Relaxed crystal structures

CaSn2O4 (Imma), relaxed in r2SCAN:
{"group": "Imma", "cell": {"a": 6.241, "b": 7.549, "c": 9.138}, "sites": [["Ca", "4a", 0, 0, 0], ["Sn", "4c", 0.25, 0.25, 0.25], ["Sn", "4e", 0, 0.25, 0.6297], ["O", "8h", 0, 0.0687, 0.2475], ["O", "8i", 0.2452, 0.25, 0.0195]]}

SnP2O7 (R-3), relaxed in r2SCAN:
{"group": "R-3", "cell": {"a": 5.019, "c": 19.053}, "sites": [["Sn", "3a", 0, 0, 0], ["P", "6c", 0, 0, 0.4178], ["O", "3b", 0, 0, 0.5], ["O", "18f", 0.2893, 0.3564, 0.0626]]}

SnPO3Cl3 (C2/m), relaxed in r2SCAN:
{"group": "C2/m", "cell": {"a": 14.323, "b": 6.536, "c": 7.395, "beta": 92.33}, "sites": [["Sn", "4i", 0.1284, 0, 0.9526], ["P", "4i", 0.1547, 0.5, 0.881], ["Cl", "4i", 0.9717, 0, 0.7779], ["Cl", "4i", 0.2114, 0, 0.6881], ["Cl", "4i", 0.103, 0.5, 0.6264], ["O", "4i", 0.2394, 0, 0.1337], ["O", "8j", 0.1177, 0.3118, 0.9758]]}

SnPO3Cl3 (P-1), relaxed in r2SCAN:
{"group": "P-1", "cell": {"a": 7.854, "b": 6.538, "c": 7.427, "alpha": 82.36, "beta": 95.21, "gamma": 114.5}, "sites": [["Sn", "2i", 0.2572, 0.1366, 0.9522], ["P", "2i", 0.3091, 0.6732, 0.8796], ["Cl", "2i", 0.9437, 0.0043, 0.7769], ["Cl", "2i", 0.4245, 0.2604, 0.687], ["Cl", "2i", 0.2058, 0.6625, 0.6237], ["O", "2i", 0.4786, 0.2207, 0.1351], ["O", "2i", 0.2335, 0.4333, 0.9741], ["O", "2i", 0.2364, 0.8109, 0.9757]]}

Sn(PO4)Cl (C2/c), relaxed in r2SCAN:
{"group": "C2/c", "cell": {"a": 7.536, "b": 7.757, "c": 8.454, "beta": 123.27}, "sites": [["Sn", "4b", 0, 0.5, 0], ["P", "4e", 0, 0.1652, 0.25], ["Cl", "4e", 0, 0.6668, 0.25], ["O", "8f", 0.1871, 0.0492, 0.3873], ["O", "8f", 0.0707, 0.2778, 0.1446]]}

SnPO3Cl3 (P-1), relaxed in r2SCAN:
{"group": "P-1", "cell": {"a": 5.044, "b": 8.676, "c": 20.412, "alpha": 101.94, "beta": 91.11, "gamma": 90}, "sites": [["Sn", "1a", 0, 0, 0], ["Sn", "1e", 0.5, 0.5, 0], ["Sn", "2i", 0.7484, 0.7034, 0.4037], ["P", "2i", 0.0066, 0.3733, 0.0808], ["P", "2i", 0.5065, 0.8734, 0.0807], ["Cl", "2i", 0.0142, 0.4214, 0.1809], ["Cl", "2i", 0.5144, 0.9217, 0.1807], ["Cl", "2i", -0.0044, 0.9258, 0.4029], ["Cl", "2i", -0.0036, 0.4801, 0.4022], ["Cl", "2i", 0.491, 0.6567, 0.3075], ["Cl", "2i", 0.5103, 0.7499, 0.5009], ["O", "2i", 0.1161, 0.2077, 0.0594], ["O", "2i", 0.6816, 0.9963, 0.0595], ["O", "2i", 0.2177, 0.8845, 0.0595], ["O", "2i", 0.6161, 0.7077, 0.0593], ["O", "2i", 0.1819, 0.4963, 0.0596], ["O", "2i", 0.7179, 0.3847, 0.0596]]}

SnPO3Cl3 (P-1), relaxed in r2SCAN:
{"group": "P-1", "cell": {"a": 5.042, "b": 8.666, "c": 37.826, "alpha": 96.36, "beta": 90.59, "gamma": 90}, "sites": [["Sn", "2i", 0.0108, 0.0652, 0.1314], ["Sn", "2i", 0.511, 0.5654, 0.1317], ["Sn", "2i", 0.7443, 0.6756, 0.3458], ["Sn", "2i", 0.2384, 0.2249, 0.4485], ["P", "2i", 0.0147, 0.4198, 0.1745], ["P", "2i", 0.5142, 0.9205, 0.1744], ["P", "2i", 0.0076, 0.71, 0.0887], ["P", "2i", 0.5072, 0.2107, 0.0886], ["Cl", "2i", 0.019, 0.4439, 0.2277], ["Cl", "2i", 0.5181, 0.9469, 0.2275], ["Cl", "2i", 0.0036, 0.6834, 0.0355], ["Cl", "2i", 0.5025, 0.186, 0.0354], ["Cl", "2i", 0.9918, 0.8986, 0.3455], ["Cl", "2i", 0.9923, 0.4523, 0.3448], ["Cl", "2i", 0.4902, 0.6519, 0.2947], ["Cl", "2i", 0.5032, 0.6991, 0.3975], ["Cl", "2i", 0.9901, 0.0022, 0.4485], ["Cl", "2i", 0.9901, 0.4477, 0.4484], ["Cl", "2i", 0.4904, 0.2501, 0.4999], ["Cl", "2i", 0.4832, 0.1998, 0.3971], ["O", "2i", 0.1253, 0.2591, 0.163], ["O", "2i", 0.6898, 0.0483, 0.163], ["O", "2i", 0.2261, 0.936, 0.1631], ["O", "2i", 0.6252, 0.7596, 0.1632], ["O", "2i", 0.1906, 0.5481, 0.1634], ["O", "2i", 0.7266, 0.4361, 0.1633], ["O", "2i", 0.8967, 0.871, 0.0998], ["O", "2i", 0.3315, 0.0825, 0.0998], ["O", "2i", 0.7954, 0.1946, 0.0997], ["O", "2i", 0.3966, 0.3714, 0.1001], ["O", "2i", 0.832, 0.5823, 0.1001], ["O", "2i", 0.2957, 0.6945, 0.1]]}
